Relaxed structures from a DFT study of gaseous BOCl; name: chlorooxoboron

They can include metastable forms and fragments. An ion may have rearranged or come apart. Learned potentials proposed many of the starting structures.

The neutral form of BOCl (1 B, 1 Cl and 1 O atoms, singlet), relaxed in ωB97X-D3(BJ):
3
pbc="F F F"
B 0.152 -0.012 0.052
O 1.288 -0.106 0.441
Cl -1.439 0.119 -0.492

The cation of BOCl (1 B, 1 Cl and 1 O atoms, charge +1, doublet), relaxed in ωB97X-D3(BJ):
3
pbc="F F F"
B 0.096 -0.007 0.033
O 1.322 -0.095 0.465
Cl -1.417 0.102 -0.498

The anion of BOCl (1 B, 1 Cl and 1 O atoms, charge -1, doublet), relaxed in ωB97X-D3(BJ):
3
pbc="F F F"
B 0.351 -0.059 -0.371
O 1.236 -0.079 0.506
Cl -1.587 0.138 -0.134
